Relaxed crystal structures

Cs2Ge2S5 (C2/c), relaxed in r2SCAN+rVV10:
{"group": "C2/c", "cell": {"a": 15.642, "b": 15.832, "c": 9.477, "beta": 107.64}, "sites": [["Cs", "8f", 0.1349, 0.0695, 0.1443], ["Cs", "8f", 0.1524, 0.3635, 0.376], ["Ge", "8f", 0.0648, 0.2044, 0.6227], ["Ge", "8f", 0.1069, 0.3693, 0.9009], ["S", "4e", 0, 0.5488, 0.25], ["S", "4e", 0, 0.8817, 0.25], ["S", "8f", 0.0438, 0.2832, 0.0298], ["S", "8f", 0.1149, 0.1307, 0.4778], ["S", "8f", 0.1721, 0.2858, 0.7687], ["S", "8f", 0.2065, 0.443, 0.0524]]}

GaGeS (P-3m1), relaxed in r2SCAN+rVV10:
{"group": "P-3m1", "cell": {"a": 3.749, "c": 10.886}, "sites": [["Ge", "2d", "1/3", "2/3", 0.0427], ["Ga", "2d", "1/3", "2/3", 0.2653], ["S", "2d", "1/3", "2/3", 0.6443]]}

Sc2GeS (I41/amd), relaxed in r2SCAN+rVV10:
{"group": "I4_1/amd", "origin": 2, "cell": {"a": 5.36, "c": 10.708}, "sites": [["Ge", "4a", 0, 0.75, 0.125], ["S", "4b", 0, 0.25, 0.375], ["Sc", "8e", 0, 0.25, 0.1265]]}
